Relaxed point defects in ZnBe3Te4 (Pmn21)

Each is one defect in a periodic cell, named by the atoms that it adds and removes. Nearby atoms may have rearranged, and its site needn't be the most stable one. Unless it was free, the lattice is the bulk crystal's, which may come from another functional.

Sb in place of one Te atom (Be18SbTe23Zn6, charge +2, atomic moments summing to 1.9 μB), relaxed in r2SCAN+rVV10:
48
Lattice="0 7.0052 -6.6866 8.1024 0 -6.6866 -8.1024 -7.0052 -6.6866" pbc="T T T"
Sb -0.009 1.11 -17.377
Be 0.005 -1.262 -16.702
Be 2.077 2.445 -16.702
Te -0.002 -1.316 -14.258
Te 2.108 2.383 -14.263
Te -4.058 -1.151 -14.067
Be -2.042 -2.349 -13.367
Be 2.039 -2.341 -13.38
Be -4.057 1.186 -13.365
Be 4.049 1.201 -13.359
Be 6.06 4.645 -13.36
Zn 0 -5.865 -13.335
Zn -0.002 1.135 -13.326
Te -4.032 -5.716 -10.898
Te -6.164 -2.406 -10.903
Te -1.913 -2.354 -10.917
Te 1.936 -2.342 -10.927
Te -4.061 1.318 -10.92
Te 4.049 1.323 -10.913
Te 1.929 4.616 -10.906
Te 6.168 4.609 -10.903
Te -0.005 1.14 -10.724
Be -6.079 -4.67 -10.011
Be -2.077 -4.58 -9.992
Be 0.005 -1.187 -10.006
Zn -4.059 -1.142 -9.998
Zn 4.075 -1.124 -9.991
Be 6.092 2.336 -10.016
Be -2.02 2.364 -10.009
Be 2.021 2.357 -10.009
Zn 4.052 5.831 -9.992
Te -5.981 -4.627 -7.553
Te -2.122 -4.63 -7.559
Te 0.002 -1.309 -7.563
Te -2.127 2.375 -7.567
Te 2.122 2.375 -7.562
Te 5.979 2.378 -7.548
Te -0.001 5.681 -7.543
Te -4.04 -1.138 -7.394
Te 4.057 -1.138 -7.381
Be -2.018 -2.338 -6.676
Be 2.025 -2.337 -6.684
Zn -0.008 1.149 -6.662
Be 4.042 1.198 -6.666
Be 2.024 4.638 -6.674
Te -1.926 -2.379 -4.217
Te 0.007 1.131 -4.047
Be 0.003 -1.2 -3.33

Sb in place of one Te atom (Be36SbTe47Zn12, charge -1), relaxed in r2SCAN+rVV10:
96
Lattice="8.1024 7.0052 -6.6866 -8.1024 7.0052 -6.6866 0 14.0105 6.6866" pbc="T T T"
Te -1.931 11.617 -10.935
Te 1.932 11.618 -10.935
Te 0 15.132 -10.745
Be 0.001 12.79 -10.031
Be 0.001 19.785 -9.999
Te -5.981 9.376 -7.598
Te -2.112 9.386 -7.588
Te 2.116 9.388 -7.587
Te 5.985 9.374 -7.597
Te 0.002 12.704 -7.575
Te -2.136 16.376 -7.582
Te 2.141 16.376 -7.583
Sb 0.004 19.658 -7.606
Te -4.053 12.857 -7.408
Te 4.058 12.859 -7.407
Zn 0.001 8.139 -6.675
Be -4.045 8.215 -6.694
Be 4.047 8.215 -6.694
Be -6.065 11.64 -6.694
Be 6.069 11.639 -6.695
Be -2.028 11.654 -6.694
Be 2.033 11.654 -6.693
Be -4.051 15.202 -6.695
Zn 0.003 15.178 -6.684
Be 4.056 15.204 -6.696
Be -1.986 18.675 -6.717
Be 1.995 18.675 -6.717
Zn 0.003 22.026 -6.724
Te -6.167 11.61 -4.26
Te 6.17 11.609 -4.26
Te -1.935 4.609 -4.244
Te 1.938 4.609 -4.244
Te -4.052 8.301 -4.242
Te 4.054 8.303 -4.241
Te -1.934 11.623 -4.242
Te 1.938 11.623 -4.241
Te -4.053 15.301 -4.236
Te 4.054 15.303 -4.237
Te -1.932 18.62 -4.243
Te 1.934 18.619 -4.243
Te -4.043 22.307 -4.238
Te 4.043 22.308 -4.239
Te -0.001 8.13 -4.058
Te -0.001 15.141 -4.061
Te 0 22.148 -4.066
Be -2.023 9.353 -3.355
Be 2.022 9.352 -3.355
Be -2.025 16.362 -3.352
Be 2.024 16.361 -3.352
Be 0.002 19.803 -3.36
Be -2.005 23.353 -3.356
Be 2.004 23.354 -3.355
Zn -4.059 5.848 -3.334
Be 0.002 5.784 -3.348
Zn 4.063 5.849 -3.335
Be -6.082 9.356 -3.343
Be 6.083 9.355 -3.343
Zn -4.069 12.845 -3.316
Be 0.003 12.798 -3.349
Zn 4.075 12.847 -3.319
Be -6.089 16.352 -3.344
Be 6.089 16.353 -3.344
Zn -4.034 19.845 -3.328
Zn 4.037 19.846 -3.329
Te 0.001 5.687 -0.897
Te -2.112 9.38 -0.905
Te 2.119 9.381 -0.905
Te 0.002 12.689 -0.894
Te -5.99 16.396 -0.897
Te -2.114 16.382 -0.897
Te 2.121 16.386 -0.897
Te 5.995 16.395 -0.897
Te 0 19.7 -0.895
Te -4.045 12.869 -0.71
Te 4.053 12.867 -0.712
Te -4.045 19.883 -0.709
Te 4.05 19.884 -0.71
Zn 0.002 1.138 0.013
Zn 0.003 8.149 0.03
Be -2.036 11.661 -0.016
Be 2.043 11.661 -0.017
Zn 0.003 15.146 0.007
Be -4.062 15.215 -0.016
Be 4.065 15.214 -0.016
Be -6.061 18.649 -0.018
Be 6.066 18.649 -0.018
Be -2.029 18.654 -0.012
Be 2.034 18.656 -0.013
Te -1.934 11.621 2.441
Te 1.938 11.62 2.44
Te -0.001 8.124 2.631
Te -0.002 15.13 2.621
Be 0.002 12.784 3.338
Be -2.026 16.344 3.326
Be 2.024 16.344 3.325
Te 0.001 12.697 5.795

Sb in place of one Te atom (Be36SbTe47Zn12, atomic moments summing to 0.6 μB), relaxed in r2SCAN+rVV10:
96
Lattice="8.1024 7.0052 -6.6866 -8.1024 7.0052 -6.6866 0 14.0105 6.6866" pbc="T T T"
Te -1.941 11.622 -10.928
Te 1.92 11.618 -10.931
Te -0.002 15.144 -10.738
Be -0.007 12.796 -10.028
Be 0.007 19.782 -10.029
Te -5.985 9.398 -7.594
Te -2.126 9.385 -7.58
Te 2.111 9.396 -7.581
Te 5.989 9.392 -7.592
Te -0.003 12.717 -7.574
Te 2.13 16.398 -7.588
Te -2.085 16.464 -7.585
Sb 0.016 19.655 -7.628
Te -4.036 12.904 -7.41
Te 4.047 12.882 -7.408
Be -4.067 8.22 -6.684
Zn -0.004 8.156 -6.662
Be 4.052 8.231 -6.69
Be -6.061 11.672 -6.703
Be -2.035 11.666 -6.694
Be 2.03 11.671 -6.69
Be 6.067 11.665 -6.702
Zn 0.007 15.183 -6.667
Be 4.052 15.228 -6.689
Be -4.039 15.259 -6.692
Be 2.012 18.696 -6.692
Be -2.06 18.768 -6.664
Zn -0.063 22.093 -6.65
Te -6.164 11.622 -4.271
Te 6.167 11.626 -4.266
Te -1.942 4.618 -4.239
Te 1.929 4.623 -4.24
Te -4.052 8.306 -4.235
Te 4.053 8.317 -4.238
Te -1.94 11.629 -4.246
Te 1.931 11.634 -4.239
Te -4.055 15.309 -4.243
Te 4.048 15.312 -4.233
Te -1.951 18.638 -4.229
Te 1.931 18.632 -4.233
Te -4.059 22.317 -4.229
Te 4.043 22.311 -4.24
Te 0.001 8.143 -4.051
Te -0.009 15.15 -4.053
Te -0.01 22.148 -4.048
Be -6.078 9.362 -3.352
Be -2.02 9.36 -3.352
Be 6.086 9.371 -3.352
Be 2.018 16.368 -3.351
Be 6.083 16.356 -3.354
Zn -4.064 5.849 -3.333
Be -0.005 5.796 -3.346
Zn 4.047 5.861 -3.338
Be 2.021 9.364 -3.35
Be -0.006 12.803 -3.347
Zn -4.068 12.85 -3.322
Zn 4.068 12.853 -3.326
Be -6.089 16.347 -3.35
Be -2.029 16.364 -3.348
Be -0.001 19.798 -3.337
Zn -4.068 19.856 -3.319
Zn 4.037 19.854 -3.316
Be -2.025 23.361 -3.343
Be 2.017 23.359 -3.347
Te 0.003 5.704 -0.897
Te -2.111 9.386 -0.902
Te 2.122 9.402 -0.898
Te -0.008 12.709 -0.893
Te -6.025 16.35 -0.898
Te -2.126 16.398 -0.897
Te 2.101 16.408 -0.9
Te 5.974 16.389 -0.904
Te -0.015 19.715 -0.887
Te -4.038 12.872 -0.709
Te 4.019 12.9 -0.713
Te -4.074 19.874 -0.707
Te 4.043 19.888 -0.7
Zn 0.002 1.158 0.024
Zn 0.002 8.156 0.024
Be -2.033 11.659 -0.011
Be 2.014 11.67 -0.005
Be -4.065 15.218 -0.008
Zn -0.008 15.16 0.016
Be 4.025 15.241 0.001
Be -6.098 18.645 -0.004
Be -2.044 18.668 -0.002
Be 2.018 18.673 -0.003
Be 6.061 18.667 -0.002
Te -1.942 11.624 2.443
Te 1.918 11.617 2.447
Te -0.004 8.132 2.628
Te -0.008 15.138 2.629
Be -0.01 12.794 3.343
Be -2.028 16.355 3.332
Be 2.013 16.36 3.332
Te -0.01 12.707 5.798
